Relaxed surfaces of ScPtSb (F-43m)

Miller indices refer to the conventional cell with roughly a = 6.3 Å. A slab's termination, or an adsorbate's site, needn't be the most stable one. Unless it was free, the lattice is the bulk crystal's, which may come from another functional.

A (110) slab (7 Pt, 7 Sb and 7 Sc atoms), relaxed in r2SCAN:
21
Lattice="4.4916 0 0 0 6.3521 0 0 0 28.3748" pbc="T T F"
Sb 0 3.273 7.268
Sc 0 0.06 7.551
Pt 2.246 1.612 7.654
Sc 2.246 3.162 9.672
Pt 0 4.78 9.721
Sb 2.246 6.299 9.709
Pt 2.246 1.554 11.945
Sb 0 3.149 11.935
Sc 0 6.333 11.95
Sc 2.246 3.142 14.187
Pt 0 4.736 14.187
Sb 2.246 6.317 14.187
Pt 2.246 1.554 16.429
Sb 0 3.149 16.439
Sc 0 6.333 16.425
Sc 2.246 3.162 18.702
Pt 0 4.78 18.654
Sb 2.246 6.299 18.666
Pt 2.246 1.612 20.721
Sc 0 0.06 20.823
Sb 0 3.273 21.107

A (100) slab (10 Pt, 10 Sb and 10 Sc atoms), relaxed in r2SCAN:
30
Lattice="6.3521 0 0 0 6.3521 0 0 0 30.7801" pbc="T T F"
Pt 1.588 4.764 7.933
Sb 3.294 0.118 8.932
Sb 6.234 3.058 8.932
Sc 6.322 0.03 9.121
Sc 3.206 3.146 9.121
Pt 1.588 1.588 10.668
Pt 4.764 4.764 10.668
Sb 0 0 12.232
Sc 0.003 3.18 12.191
Sb 3.176 3.176 12.232
Sc 3.173 6.349 12.191
Pt 4.764 1.588 13.798
Pt 1.588 4.764 13.802
Sc 0 0 15.39
Sb 3.177 0 15.39
Sc 3.176 3.176 15.39
Sb 6.351 3.176 15.39
Pt 1.588 1.588 16.978
Pt 4.764 4.764 16.982
Sb 0 0 18.548
Sb 3.176 3.176 18.548
Sc 3.173 0.003 18.589
Sc 0.003 3.173 18.589
Pt 4.764 1.588 20.112
Pt 1.588 4.764 20.112
Sc 3.206 3.206 21.659
Sc 6.322 6.322 21.659
Sb 6.234 3.294 21.849
Sb 3.294 6.234 21.849
Pt 1.588 1.588 22.847

A (111) slab (4 Pt, 4 Sb and 4 Sc atoms), relaxed in r2SCAN with the first 6 atoms held:
12
Lattice="4.4916 0 0 -2.2458 3.8898 0 0 0 27.7358" pbc="T T F"
Sb 2.246 1.297 11.117
Pt 0 0 12.034
Sc 0 2.593 12.951
Sb 0 0 14.785
Pt 0 2.593 15.702
Sc 2.246 1.297 16.618
Sb 0 2.593 7.583
Pt 2.246 1.297 8.414
Sc 0 0 9.249
Sb 0 2.593 18.469
Pt 2.246 1.297 19.379
Sc 0 0 20.179

A (331) slab (10 Pt, 10 Sb and 10 Sc atoms), relaxed in r2SCAN with the first 12 atoms held:
30
Lattice="4.4916 0 0 2.2458 9.7892 0 0 0 28.744" pbc="T T F"
Sb 4.492 4.122 11.822
Pt 2.246 2.576 12.186
Sc 4.492 1.03 12.55
Sb 2.246 7.728 13.279
Pt 4.492 6.183 13.643
Sc 2.246 4.637 14.008
Sb 2.246 1.546 14.736
Pt 0 0 15.101
Sc 4.492 8.244 15.465
Sb 4.492 5.152 16.194
Pt 2.246 3.607 16.558
Sc 4.492 2.061 16.922
Sb 4.492 2.965 7.467
Pt 2.246 1.571 8.039
Sc 2.246 9.749 8.265
Sb 2.246 6.757 8.742
Pt 4.492 5.142 9.295
Sc 2.246 3.69 9.602
Sb 2.246 0.48 10.428
Pt 2.246 8.759 10.75
Sc 4.492 7.165 11.03
Sb 2.246 8.775 17.685
Pt 4.492 7.25 17.988
Sc 2.246 5.703 18.355
Sb 2.246 2.505 19.097
Pt 4.492 1.027 19.498
Sc 4.492 9.237 19.893
Pt 2.246 4.658 20.678
Sb 4.492 6.321 20.719
Sc 4.492 3.245 21.016

A (210) slab (20 Pt, 20 Sb and 20 Sc atoms), relaxed in r2SCAN:
60
Lattice="6.3521 0 0 0 14.2036 0 0 0 29.1036" pbc="T T F"
Pt 4.626 1.811 7.788
Sb 2.968 13.969 7.932
Sb 6.246 7.159 8.082
Sc 6.307 0.009 8.298
Sc 3.017 7.318 8.38
Pt 4.771 12.114 9.047
Pt 1.602 5.127 9.066
Sb 0.036 2.937 9.435
Sb 3.167 9.976 9.516
Sc 3.153 2.823 9.621
Sc 0.05 9.851 9.575
Pt 1.57 0.715 10.313
Pt 4.749 7.853 10.391
Sc 0.025 5.725 10.991
Sb 3.251 5.693 11.034
Sb 0.064 12.747 11.014
Sc 3.199 12.797 10.974
Pt 4.798 3.555 11.693
Pt 1.603 10.652 11.736
Sc 0.02 1.439 12.378
Sb 3.212 1.417 12.402
Sb 0.035 8.53 12.455
Sc 3.196 8.55 12.456
Pt 1.631 6.398 13.145
Pt 4.802 13.491 13.118
Sb 0.043 4.264 13.824
Sc 3.216 4.256 13.831
Sc 0.034 11.361 13.86
Sb 3.214 11.368 13.855
Pt 1.621 2.123 14.521
Pt 4.797 9.24 14.583
Sc 3.21 0.001 15.243
Sb 0.038 14.199 15.249
Sc 0.04 7.107 15.273
Sb 3.219 7.099 15.28
Pt 4.807 4.965 15.958
Pt 1.626 12.075 15.985
Sc 0.02 2.813 16.648
Sb 3.211 2.833 16.648
Sb 0.036 9.946 16.701
Sc 3.196 9.924 16.726
Pt 4.779 0.71 17.368
Pt 1.622 7.808 17.411
Sc 3.201 5.638 18.113
Sb 0.075 5.669 18.07
Sc 0.023 12.769 18.129
Sb 3.24 12.82 18.089
Pt 1.573 3.51 18.712
Pt 4.746 10.648 18.791
Sc 3.226 1.512 19.528
Sc 6.329 8.54 19.482
Sb 6.343 1.387 19.587
Sb 3.212 8.426 19.669
Pt 4.779 6.236 20.037
Pt 1.595 13.453 20.056
Sc 6.193 4.045 20.724
Sc 3.131 11.353 20.805
Sb 3.07 4.204 21.021
Sb 6.144 11.598 21.172
Pt 1.45 9.552 21.316
